Relaxed surfaces of BiScTe (P4/nmm)

Miller indices refer to the conventional cell with roughly a = 4.1 Å, c = 10.0 Å. A slab's termination, or an adsorbate's site, needn't be the most stable one. Unless it was free, the lattice is the bulk crystal's, which may come from another functional.

A (001) slab (4 Bi, 4 Sc and 4 Te atoms), relaxed in r2SCAN+rVV10 with the first 5 atoms held:
12
Lattice="4.0953 0 0 0 4.0953 0 0 0 32.3091" pbc="T T F"
Bi 1.024 1.024 13.495
Bi 3.071 3.071 14.744
Te 1.024 1.024 17.565
Sc 3.071 3.071 17.876
Sc 1.024 1.024 20.478
Te 1.024 1.024 7.321
Sc 3.071 3.071 7.968
Sc 1.024 1.024 10.294
Te 3.071 3.071 10.799
Te 3.071 3.071 20.793
Bi 1.024 1.024 23.624
Bi 3.071 3.071 24.966

A (110) slab (10 Bi, 10 Sc and 10 Te atoms), relaxed in r2SCAN+rVV10:
30
Lattice="5.7916 0 0 0 10.1148 0 0 0 26.4831" pbc="T T F"
Te 0 3.549 7.335
Te 2.896 6.566 7.335
Bi 2.896 0.622 7.374
Bi 0 9.493 7.374
Sc 2.896 3.699 7.666
Sc 0 6.416 7.666
Bi 0 0.595 10.277
Sc 0 3.743 10.322
Sc 2.896 6.372 10.322
Bi 2.896 9.519 10.277
Te 2.896 3.441 10.422
Te 0 6.674 10.422
Bi 2.896 0.622 13.242
Te 0 3.419 13.242
Sc 2.896 3.786 13.242
Sc 0 6.329 13.242
Te 2.896 6.695 13.242
Bi 0 9.492 13.242
Te 2.896 3.441 16.061
Te 0 6.674 16.061
Bi 0 0.595 16.207
Sc 0 3.743 16.161
Sc 2.896 6.372 16.161
Bi 2.896 9.519 16.207
Sc 2.896 3.699 18.817
Sc 0 6.416 18.817
Bi 2.896 0.622 19.109
Te 0 3.549 19.149
Te 2.896 6.566 19.149
Bi 0 9.493 19.109
